Relaxed structures from a DFT study of Mn on Ni's site at the 1/2⟨110⟩ edge dislocation in Ni (Fm-3m)

They can include metastable forms and reference structures, such as a clean host or a free molecule. Learned potentials proposed many of the starting structures, and made any amorphous part.

The defect in the dipole's cell (MnNi743, net moment 480.9 μB), relaxed in RPBE with the first 502 atoms held:
744
Lattice="39.1815 0 0 0.065 24.6281 2.177 0 0 8.7077" pbc="T T T"
Ni 13.014 1.258 0.639
Ni 28.683 6.847 0.636
Ni 23.668 6.92 0.636
Ni 26.174 6.865 0.636
Ni 31.193 6.863 0.636
Ni 33.701 6.915 0.635
Ni 21.172 7.009 0.636
Ni 36.202 7.001 0.634
Ni 18.698 7.128 0.649
Ni 38.684 7.111 0.64
Ni 26.06 0.731 0.725
Ni 28.665 0.705 0.728
Ni 31.269 0.728 0.726
Ni 23.46 0.802 0.715
Ni 33.866 0.796 0.716
Ni 20.858 0.911 0.698
Ni 36.464 0.9 0.699
Ni 18.248 1.038 0.679
Ni 39.068 1.021 0.682
Ni 15.633 1.165 0.658
Ni 1.95 7.242 0.672
Ni 16.267 7.271 0.694
Ni 4.35 7.377 0.751
Ni 13.881 7.39 0.792
Ni 6.726 7.414 0.866
Ni 9.112 7.386 0.933
Ni 11.504 7.396 0.901
Ni 17.029 3.124 1.344
Ni 3.725 3.226 1.322
Ni 14.4 3.247 1.309
Ni 6.372 3.305 1.284
Ni 9.052 3.316 1.261
Ni 11.738 3.307 1.273
Ni 25.069 15.135 1.347
Ni 24.807 2.797 1.403
Ni 27.382 2.752 1.409
Ni 29.956 2.751 1.409
Ni 32.53 2.794 1.404
Ni 22.227 2.881 1.39
Ni 35.106 2.874 1.392
Ni 19.637 2.994 1.37
Ni 37.691 2.981 1.375
Ni 1.107 3.103 1.352
Ni 24.971 8.947 1.364
Ni 27.45 8.913 1.356
Ni 29.931 8.911 1.356
Ni 32.411 8.943 1.363
Ni 22.498 9.021 1.375
Ni 34.887 9.013 1.372
Ni 20.04 9.131 1.393
Ni 37.35 9.117 1.386
Ni 0.614 9.246 1.412
Ni 17.6 9.268 1.424
Ni 32.336 15.127 1.351
Ni 22.64 15.215 1.405
Ni 34.765 15.207 1.408
Ni 20.211 15.354 1.45
Ni 15.171 9.404 1.471
Ni 12.743 9.474 1.529
Ni 17.768 15.489 1.479
Ni 7.706 5.32 1.839
Ni 10.4 5.315 1.826
Ni 4.979 5.29 1.928
Ni 13.115 5.297 1.888
Ni 28.704 17.22 1.934
Ni 18.449 5.08 2.047
Ni 2.304 5.186 2.016
Ni 15.824 5.208 1.991
Ni 26.314 17.205 1.98
Ni 31.092 17.194 1.988
Ni 26.131 4.813 2.101
Ni 28.675 4.793 2.104
Ni 31.219 4.811 2.102
Ni 23.583 4.872 2.093
Ni 33.765 4.868 2.095
Ni 21.026 4.964 2.076
Ni 36.318 4.956 2.081
Ni 38.884 5.065 2.058
Ni 23.775 11.042 2.103
Ni 26.235 10.99 2.083
Ni 28.695 10.974 2.074
Ni 31.156 10.986 2.083
Ni 33.618 11.035 2.101
Ni 21.322 11.14 2.126
Ni 36.073 11.129 2.122
Ni 23.938 17.223 2.092
Ni 33.468 17.216 2.102
Ni 18.88 11.273 2.152
Ni 16.441 11.41 2.183
Ni 21.547 17.353 2.184
Ni 19.109 17.493 2.223
Ni 27.405 23.308 2.239
Ni 30.05 23.306 2.238
Ni 24.772 23.355 2.228
Ni 32.679 23.351 2.227
Ni 35.293 23.446 2.207
Ni 22.154 23.455 2.208
Ni 19.539 23.582 2.188
Ni 16.931 23.709 2.169
Ni 16.941 1.103 2.846
Ni 14.324 1.217 2.825
Ni 29.938 6.85 2.813
Ni 24.92 6.888 2.813
Ni 27.428 6.852 2.813
Ni 32.447 6.885 2.813
Ni 22.418 6.961 2.812
Ni 34.953 6.954 2.812
Ni 19.931 7.065 2.817
Ni 37.446 7.053 2.812
Ni 0.732 7.174 2.829
Ni 17.476 7.196 2.843
Ni 27.479 13.049 2.788
Ni 29.92 13.046 2.789
Ni 25.035 13.074 2.814
Ni 32.365 13.067 2.815
Ni 34.812 13.142 2.85
Ni 22.589 13.151 2.85
Ni 27.362 0.712 2.904
Ni 29.968 0.711 2.905
Ni 24.76 0.761 2.898
Ni 32.568 0.757 2.899
Ni 35.164 0.845 2.885
Ni 22.16 0.853 2.884
Ni 19.554 0.973 2.865
Ni 37.765 0.959 2.868
Ni 3.156 7.313 2.882
Ni 15.07 7.342 2.914
Ni 20.15 13.279 2.883
Ni 17.709 13.417 2.911
Ni 5.539 7.412 2.986
Ni 12.693 7.405 3.028
Ni 20.642 19.477 3.014
Ni 18.051 19.599 2.978
Ni 7.917 7.398 3.088
Ni 10.31 7.385 3.107
Ni 34.149 19.347 3.078
Ni 23.295 19.355 3.089
Ni 26.022 19.294 3.191
Ni 28.723 19.287 3.222
Ni 31.426 19.287 3.182
Ni 7.709 3.316 3.446
Ni 10.396 3.313 3.439
Ni 38.988 3.041 3.541
Ni 18.335 3.058 3.535
Ni 2.413 3.166 3.515
Ni 15.718 3.189 3.505
Ni 5.044 3.275 3.48
Ni 13.074 3.287 3.467
Ni 26.21 8.926 3.536
Ni 28.69 8.908 3.532
Ni 31.171 8.923 3.536
Ni 23.733 8.979 3.546
Ni 33.65 8.973 3.544
Ni 26.282 15.124 3.499
Ni 28.702 15.123 3.478
Ni 31.123 15.117 3.502
Ni 28.669 2.746 3.586
Ni 23.518 2.835 3.574
Ni 26.095 2.769 3.584
Ni 31.243 2.767 3.585
Ni 33.817 2.83 3.576
Ni 20.934 2.935 3.558
Ni 36.397 2.925 3.561
Ni 21.267 9.072 3.56
Ni 36.121 9.061 3.555
Ni 18.818 9.197 3.583
Ni 38.576 9.179 3.574
Ni 16.385 9.34 3.623
Ni 23.854 15.164 3.553
Ni 33.551 15.156 3.557
Ni 21.427 15.282 3.606
Ni 35.98 15.273 3.609
Ni 18.992 15.424 3.644
Ni 13.957 9.45 3.677
Ni 16.54 15.546 3.665
Ni 32.739 21.32 3.747
Ni 22.068 21.431 3.714
Ni 35.373 21.423 3.711
Ni 19.453 21.563 3.685
Ni 16.857 21.684 3.663
Ni 24.708 21.325 3.751
Ni 27.382 21.292 3.781
Ni 30.07 21.288 3.779
Ni 9.055 5.318 4.001
Ni 11.751 5.312 4.023
Ni 6.346 5.315 4.052
Ni 14.48 5.262 4.12
Ni 27.507 17.217 4.121
Ni 29.9 17.211 4.126
Ni 19.742 5.019 4.241
Ni 37.598 5.008 4.248
Ni 0.997 5.125 4.218
Ni 17.145 5.144 4.201
Ni 3.63 5.245 4.156
Ni 25.125 17.199 4.21
Ni 32.28 17.189 4.22
Ni 24.858 4.838 4.275
Ni 27.404 4.798 4.28
Ni 29.947 4.797 4.28
Ni 32.491 4.835 4.277
Ni 22.306 4.915 4.263
Ni 35.04 4.909 4.266
Ni 25.005 11.011 4.269
Ni 27.465 10.979 4.253
Ni 29.926 10.977 4.254
Ni 32.387 11.005 4.269
Ni 22.548 11.086 4.291
Ni 34.847 11.077 4.288
Ni 20.1 11.204 4.315
Ni 37.297 11.19 4.31
Ni 17.661 11.343 4.344
Ni 22.747 17.28 4.322
Ni 34.66 17.274 4.329
Ni 15.63 23.765 4.337
Ni 15.22 11.467 4.377
Ni 20.335 17.426 4.386
Ni 17.874 17.554 4.407
Ni 26.086 23.325 4.412
Ni 28.728 23.302 4.417
Ni 31.367 23.322 4.411
Ni 23.463 23.399 4.395
Ni 33.986 23.393 4.394
Ni 20.846 23.517 4.375
Ni 36.598 23.506 4.375
Ni 18.234 23.647 4.355
Ni 18.248 1.038 5.032
Ni 39.068 1.021 5.036
Ni 15.633 1.165 5.012
Ni 13.014 1.258 4.993
Ni 28.683 6.847 4.99
Ni 23.668 6.92 4.989
Ni 26.174 6.865 4.99
Ni 31.193 6.863 4.99
Ni 33.701 6.915 4.989
Ni 21.172 7.009 4.99
Ni 36.202 7.001 4.988
Ni 18.698 7.128 5.003
Ni 38.684 7.111 4.994
Ni 1.95 7.242 5.026
Ni 16.267 7.271 5.048
Ni 28.699 13.046 4.962
Ni 23.811 13.104 5.009
Ni 26.257 13.056 4.975
Ni 31.142 13.051 4.976
Ni 33.589 13.097 5.01
Ni 21.369 13.211 5.044
Ni 36.033 13.2 5.043
Ni 26.06 0.731 5.079
Ni 28.665 0.706 5.082
Ni 31.269 0.728 5.08
Ni 23.46 0.802 5.069
Ni 33.866 0.796 5.069
Ni 20.858 0.911 5.052
Ni 36.464 0.9 5.053
Ni 4.35 7.376 5.105
Ni 13.881 7.39 5.146
Ni 18.93 13.349 5.075
Ni 16.486 13.479 5.1
Ni 16.768 19.653 5.144
Ni 6.726 7.414 5.22
Ni 21.957 19.413 5.221
Ni 35.48 19.403 5.214
Ni 19.341 19.54 5.171
Ni 9.112 7.386 5.287
Ni 11.504 7.395 5.255
Ni 24.656 19.314 5.321
Ni 32.793 19.306 5.309
Ni 27.377 19.29 5.393
Ni 30.069 19.285 5.389
Ni 6.372 3.305 5.638
Ni 9.051 3.316 5.615
Ni 11.738 3.307 5.626
Ni 22.227 2.881 5.744
Ni 35.106 2.874 5.746
Ni 19.637 2.994 5.724
Ni 37.691 2.981 5.728
Ni 1.107 3.103 5.706
Ni 17.029 3.124 5.698
Ni 3.725 3.226 5.675
Ni 14.4 3.247 5.663
Ni 24.971 8.947 5.717
Ni 27.45 8.913 5.71
Ni 29.931 8.911 5.71
Ni 32.411 8.943 5.716
Ni 22.498 9.021 5.729
Ni 34.887 9.013 5.726
Ni 20.04 9.131 5.746
Ni 37.35 9.117 5.739
Ni 25.069 15.135 5.701
Ni 27.492 15.124 5.66
Ni 29.911 15.119 5.662
Ni 32.336 15.127 5.705
Ni 24.807 2.797 5.757
Ni 27.382 2.752 5.762
Ni 29.956 2.751 5.763
Ni 32.53 2.794 5.758
Ni 0.614 9.246 5.765
Ni 17.6 9.268 5.778
Ni 15.171 9.404 5.825
Ni 22.64 15.215 5.758
Ni 34.765 15.207 5.761
Ni 20.211 15.354 5.804
Ni 17.768 15.489 5.833
Ni 18.153 21.625 5.85
Ni 12.743 9.474 5.883
Ni 26.041 21.301 5.946
Ni 31.409 21.295 5.943
Ni 23.384 21.371 5.908
Ni 34.06 21.365 5.905
Ni 20.758 21.497 5.875
Ni 28.726 21.289 5.962
Ni 7.706 5.32 6.193
Ni 10.4 5.315 6.18
Ni 13.115 5.297 6.241
Ni 15.824 5.208 6.345
Ni 4.98 5.29 6.282
Ni 26.314 17.205 6.333
Ni 28.704 17.22 6.288
Ni 31.092 17.194 6.342
Ni 23.583 4.872 6.447
Ni 33.765 4.868 6.449
Ni 21.026 4.964 6.43
Ni 36.318 4.956 6.435
Ni 18.449 5.08 6.401
Ni 38.884 5.065 6.412
Ni 2.304 5.186 6.37
Ni 26.235 10.99 6.437
Ni 28.695 10.974 6.428
Ni 31.156 10.986 6.437
Ni 23.938 17.223 6.446
Ni 26.131 4.813 6.455
Ni 28.675 4.793 6.458
Ni 31.219 4.811 6.456
Ni 23.775 11.042 6.457
Ni 33.618 11.035 6.455
Ni 21.322 11.14 6.479
Ni 36.073 11.129 6.476
Ni 18.88 11.273 6.506
Ni 16.441 11.41 6.537
Ni 33.468 17.216 6.456
Ni 21.547 17.353 6.537
Ni 19.539 23.582 6.542
Ni 16.931 23.709 6.523
Ni 19.109 17.493 6.577
Ni 27.405 23.308 6.593
Ni 30.05 23.306 6.592
Ni 24.772 23.355 6.582
Ni 32.679 23.351 6.581
Ni 35.293 23.446 6.561
Ni 22.154 23.455 6.562
Ni 27.479 13.049 7.142
Ni 29.92 13.046 7.142
Ni 35.164 0.845 7.239
Ni 22.16 0.853 7.238
Ni 19.554 0.973 7.219
Ni 37.765 0.959 7.222
Ni 16.941 1.103 7.2
Ni 14.324 1.217 7.179
Ni 29.938 6.85 7.167
Ni 24.92 6.888 7.167
Ni 27.428 6.852 7.167
Ni 32.447 6.885 7.167
Ni 22.418 6.961 7.166
Ni 34.953 6.954 7.166
Ni 19.931 7.065 7.171
Ni 37.446 7.053 7.167
Ni 0.732 7.174 7.183
Ni 17.476 7.196 7.197
Ni 3.156 7.313 7.236
Ni 25.035 13.074 7.168
Ni 32.365 13.067 7.169
Ni 34.812 13.142 7.204
Ni 22.589 13.151 7.204
Ni 20.15 13.279 7.237
Ni 27.362 0.712 7.258
Ni 29.968 0.711 7.259
Ni 24.76 0.761 7.252
Ni 32.568 0.757 7.253
Ni 15.07 7.342 7.268
Ni 5.539 7.412 7.34
Ni 17.709 13.417 7.265
Ni 18.051 19.599 7.332
Ni 7.917 7.398 7.442
Ni 12.694 7.405 7.382
Ni 34.149 19.347 7.432
Ni 23.294 19.354 7.442
Ni 20.642 19.477 7.368
Ni 10.31 7.385 7.461
Ni 26.022 19.294 7.545
Ni 31.426 19.287 7.536
Ni 28.723 19.288 7.576
Ni 5.044 3.275 7.834
Ni 7.709 3.316 7.8
Ni 10.396 3.314 7.793
Ni 13.074 3.287 7.821
Ni 28.702 15.123 7.833
Ni 28.669 2.746 7.94
Ni 23.518 2.835 7.928
Ni 26.095 2.769 7.938
Ni 31.243 2.767 7.939
Ni 33.817 2.83 7.93
Ni 20.934 2.935 7.912
Ni 36.397 2.925 7.915
Ni 38.988 3.041 7.895
Ni 18.335 3.058 7.889
Ni 2.413 3.167 7.869
Ni 15.718 3.19 7.859
Ni 26.21 8.926 7.89
Ni 28.69 8.908 7.886
Ni 31.171 8.923 7.89
Ni 23.733 8.979 7.9
Ni 33.65 8.973 7.898
Ni 21.267 9.072 7.914
Ni 36.121 9.061 7.909
Ni 18.818 9.197 7.937
Ni 38.576 9.179 7.928
Ni 26.282 15.124 7.853
Ni 31.123 15.117 7.856
Ni 23.854 15.164 7.907
Ni 33.551 15.156 7.911
Ni 16.385 9.34 7.977
Ni 13.957 9.45 8.031
Ni 21.427 15.282 7.961
Ni 35.98 15.273 7.963
Ni 18.992 15.424 7.998
Ni 16.54 15.546 8.019
Ni 19.453 21.563 8.038
Ni 16.857 21.684 8.016
Ni 24.707 21.325 8.105
Ni 27.382 21.292 8.135
Ni 30.069 21.288 8.133
Ni 32.739 21.32 8.101
Ni 22.068 21.431 8.067
Ni 35.373 21.423 8.065
Ni 6.346 5.315 8.406
Ni 9.054 5.318 8.355
Ni 11.751 5.312 8.377
Ni 3.63 5.245 8.51
Ni 14.48 5.262 8.474
Ni 27.507 17.217 8.475
Ni 29.901 17.211 8.48
Ni 24.858 4.838 8.629
Ni 27.404 4.798 8.634
Ni 29.947 4.797 8.635
Ni 32.491 4.835 8.631
Ni 22.306 4.915 8.617
Ni 35.04 4.909 8.62
Ni 19.742 5.019 8.595
Ni 37.598 5.008 8.602
Ni 0.997 5.125 8.572
Ni 17.145 5.144 8.556
Ni 25.005 11.011 8.623
Ni 27.465 10.979 8.608
Ni 29.926 10.976 8.608
Ni 32.387 11.005 8.623
Ni 22.548 11.086 8.645
Ni 34.847 11.077 8.642
Ni 25.125 17.2 8.564
Ni 32.28 17.189 8.575
Ni 20.1 11.204 8.669
Ni 37.297 11.19 8.664
Ni 17.661 11.343 8.698
Ni 15.22 11.467 8.731
Ni 22.747 17.28 8.676
Ni 34.66 17.274 8.683
Ni 20.335 17.426 8.74
Ni 23.463 23.399 8.749
Ni 33.986 23.393 8.749
Ni 20.846 23.517 8.729
Ni 36.598 23.506 8.729
Ni 18.234 23.647 8.709
Ni 15.63 23.765 8.691
Ni 17.874 17.554 8.761
Ni 26.086 23.325 8.766
Ni 28.728 23.303 8.771
Ni 31.367 23.322 8.765
Ni 28.699 13.046 9.315
Ni 26.258 13.056 9.329
Ni 31.142 13.051 9.331
Ni 23.811 13.104 9.363
Ni 33.589 13.097 9.364
Ni 21.369 13.211 9.398
Ni 36.033 13.2 9.397
Ni 18.93 13.349 9.429
Ni 16.486 13.479 9.454
Ni 19.341 19.54 9.525
Ni 16.768 19.653 9.498
Ni 21.957 19.413 9.576
Ni 35.48 19.403 9.569
Ni 24.656 19.314 9.675
Ni 27.377 19.289 9.747
Ni 30.069 19.285 9.744
Ni 32.793 19.306 9.663
Ni 27.492 15.124 10.014
Ni 29.911 15.119 10.016
Ni 20.758 21.497 10.229
Ni 18.153 21.625 10.204
Ni 26.041 21.301 10.3
Ni 28.726 21.289 10.316
Ni 31.409 21.295 10.297
Ni 23.384 21.371 10.262
Ni 34.06 21.365 10.259
Ni 5.108 1.246 0.643
Ni 7.734 1.297 0.63
Ni 10.38 1.3 0.629
Ni 2.494 1.145 0.663
Ni 3.046 9.381 1.454
Ni 5.475 9.472 1.51
Ni 37.194 15.341 1.452
Ni 0.455 15.471 1.479
Ni 2.916 15.579 1.495
Ni 5.386 15.643 1.502
Ni 15.309 15.595 1.495
Ni 7.881 15.679 1.508
Ni 10.358 15.692 1.512
Ni 12.837 15.662 1.505
Ni 7.901 9.486 1.558
Ni 10.321 9.479 1.565
Ni 38.518 11.255 2.146
Ni 6.521 23.872 2.141
Ni 9.124 23.902 2.139
Ni 11.729 23.88 2.142
Ni 1.777 11.388 2.175
Ni 4.22 11.495 2.209
Ni 6.667 11.55 2.243
Ni 13.998 11.509 2.218
Ni 35.861 17.344 2.189
Ni 38.299 17.478 2.225
Ni 1.586 17.591 2.234
Ni 16.633 17.608 2.233
Ni 4.085 17.681 2.232
Mn 6.609 17.74 2.233
Ni 11.643 17.743 2.233
Ni 14.138 17.693 2.233
Ni 9.134 17.759 2.232
Ni 37.902 23.568 2.189
Ni 1.325 23.69 2.17
Ni 3.923 23.8 2.153
Ni 14.33 23.814 2.152
Ni 9.111 11.557 2.262
Ni 11.552 11.55 2.25
Ni 1.189 1.083 2.85
Ni 3.801 1.2 2.83
Ni 6.419 1.278 2.812
Ni 9.056 1.303 2.805
Ni 11.7 1.285 2.81
Ni 37.252 13.265 2.881
Ni 0.512 13.399 2.908
Ni 2.961 13.516 2.931
Ni 15.26 13.531 2.934
Ni 5.294 19.777 2.949
Ni 7.859 19.82 2.945
Ni 10.396 19.811 2.941
Ni 12.941 19.774 2.948
Ni 5.419 13.591 2.952
Ni 7.882 13.624 2.968
Ni 10.342 13.628 2.969
Ni 12.803 13.6 2.955
Ni 36.79 19.465 3.01
Ni 0.192 19.584 2.978
Ni 2.752 19.687 2.957
Ni 15.49 19.702 2.958
Ni 1.832 9.315 3.608
Ni 38.415 15.409 3.645
Ni 6.55 21.836 3.636
Ni 11.7 21.842 3.639
Ni 14.275 21.78 3.647
Ni 9.134 21.872 3.639
Ni 4.26 9.437 3.658
Ni 6.689 9.486 3.715
Ni 9.111 9.482 3.744
Ni 11.531 9.481 3.729
Ni 1.685 15.53 3.664
Ni 4.157 15.625 3.676
Ni 14.073 15.634 3.677
Ni 6.633 15.667 3.695
Ni 9.112 15.699 3.689
Ni 11.596 15.684 3.686
Ni 37.982 21.549 3.684
Ni 1.391 21.667 3.664
Ni 3.964 21.778 3.65
Ni 0.557 11.322 4.337
Ni 2.622 23.75 4.34
Ni 5.221 23.842 4.323
Ni 7.821 23.894 4.316
Ni 10.429 23.899 4.318
Ni 13.031 23.853 4.323
Ni 2.997 11.449 4.368
Ni 5.443 11.53 4.403
Ni 12.774 11.536 4.413
Ni 7.89 11.556 4.432
Ni 10.331 11.557 4.436
Ni 37.075 17.414 4.389
Ni 0.354 17.538 4.409
Ni 2.844 17.64 4.409
Ni 5.345 17.713 4.42
Ni 12.885 17.723 4.41
Ni 15.386 17.655 4.41
Ni 7.872 17.753 4.42
Ni 10.378 17.756 4.407
Ni 39.204 23.631 4.357
Ni 2.495 1.144 5.017
Ni 5.108 1.245 4.997
Ni 7.734 1.296 4.984
Ni 10.379 1.299 4.983
Ni 38.472 13.333 5.072
Ni 1.735 13.461 5.097
Ni 4.19 13.561 5.118
Ni 6.651 13.603 5.147
Ni 9.111 13.631 5.148
Ni 11.572 13.618 5.141
Ni 14.032 13.571 5.122
Ni 1.475 19.637 5.143
Ni 4.027 19.73 5.126
Ni 14.214 19.742 5.129
Ni 6.578 19.786 5.114
Ni 9.125 19.814 5.117
Ni 11.667 19.796 5.121
Ni 38.087 19.525 5.168
Ni 3.046 9.381 5.808
Ni 37.195 15.342 5.806
Ni 0.457 15.472 5.833
Ni 2.917 15.581 5.847
Ni 15.308 15.595 5.849
Ni 2.683 21.72 5.833
Ni 15.565 21.736 5.831
Ni 5.262 21.803 5.814
Ni 12.986 21.816 5.819
Ni 7.838 21.851 5.808
Ni 10.413 21.857 5.815
Ni 5.475 9.472 5.864
Ni 7.901 9.486 5.912
Ni 10.321 9.48 5.919
Ni 5.393 15.655 5.862
Ni 7.874 15.692 5.869
Ni 10.356 15.694 5.865
Ni 12.835 15.663 5.859
Ni 36.68 21.485 5.874
Ni 0.098 21.609 5.85
Ni 38.518 11.255 6.499
Ni 1.776 11.388 6.528
Ni 35.861 17.345 6.542
Ni 37.902 23.568 6.543
Ni 1.324 23.691 6.526
Ni 3.923 23.797 6.507
Ni 14.33 23.814 6.506
Ni 6.521 23.873 6.493
Ni 9.124 23.899 6.493
Ni 11.73 23.88 6.497
Ni 4.22 11.498 6.562
Ni 6.667 11.548 6.599
Ni 13.998 11.509 6.572
Ni 9.111 11.559 6.615
Ni 11.553 11.55 6.604
Ni 38.301 17.478 6.579
Ni 1.596 17.592 6.588
Ni 16.633 17.608 6.587
Ni 4.085 17.68 6.586
Ni 6.608 17.737 6.585
Ni 11.633 17.744 6.586
Ni 14.136 17.693 6.587
Ni 9.134 17.758 6.586
Ni 1.19 1.083 7.204
Ni 3.8 1.2 7.183
Ni 6.419 1.278 7.166
Ni 9.056 1.303 7.159
Ni 11.699 1.285 7.163
Ni 37.252 13.265 7.235
Ni 0.511 13.399 7.262
Ni 2.96 13.515 7.284
Ni 15.26 13.531 7.288
Ni 5.419 13.593 7.308
Ni 7.882 13.626 7.325
Ni 10.343 13.627 7.322
Ni 12.803 13.599 7.309
Ni 0.194 19.583 7.331
Ni 2.754 19.685 7.312
Ni 15.489 19.701 7.312
Ni 5.305 19.762 7.295
Ni 7.85 19.805 7.291
Ni 10.395 19.809 7.297
Ni 12.939 19.774 7.301
Ni 36.791 19.465 7.364
Ni 1.831 9.315 7.962
Ni 4.26 9.436 8.011
Ni 38.414 15.409 7.998
Ni 1.685 15.53 8.019
Ni 4.152 15.621 8.032
Ni 14.073 15.634 8.031
Ni 6.633 15.68 8.043
Ni 9.117 15.694 8.045
Ni 11.596 15.683 8.04
Ni 37.983 21.548 8.038
Ni 1.393 21.666 8.018
Ni 3.976 21.764 8
Ni 6.55 21.844 7.98
Ni 11.698 21.841 7.993
Ni 14.274 21.78 8.001
Ni 9.122 21.858 7.989
Ni 6.689 9.486 8.068
Ni 9.111 9.481 8.097
Ni 11.531 9.48 8.083
Ni 0.556 11.322 8.69
Ni 2.996 11.446 8.721
Ni 37.075 17.414 8.743
Ni 39.205 23.63 8.711
Ni 2.625 23.747 8.692
Ni 5.221 23.841 8.677
Ni 7.822 23.893 8.67
Ni 10.426 23.895 8.671
Ni 13.03 23.852 8.677
Ni 5.443 11.528 8.757
Ni 12.775 11.536 8.766
Ni 7.89 11.555 8.786
Ni 10.333 11.553 8.789
Ni 0.354 17.537 8.762
Ni 2.845 17.639 8.766
Ni 5.347 17.713 8.752
Ni 12.885 17.722 8.763
Ni 15.386 17.654 8.764
Ni 7.871 17.752 8.751
Ni 10.378 17.754 8.765
Ni 38.472 13.332 9.426
Ni 1.733 13.46 9.45
Ni 4.183 13.548 9.469
Ni 6.65 13.612 9.492
Ni 9.118 13.617 9.499
Ni 11.574 13.617 9.494
Ni 14.033 13.571 9.476
Ni 38.088 19.525 9.522
Ni 1.476 19.636 9.498
Ni 4.034 19.726 9.482
Ni 14.214 19.742 9.482
Ni 6.577 19.801 9.464
Ni 9.119 19.81 9.472
Ni 11.666 19.796 9.475
Ni 36.68 21.485 10.227
Ni 0.099 21.609 10.204
Ni 2.686 21.718 10.185
Ni 15.565 21.736 10.185
Ni 5.263 21.806 10.171
Ni 12.986 21.816 10.172
Ni 7.837 21.854 10.165
Ni 10.41 21.855 10.167
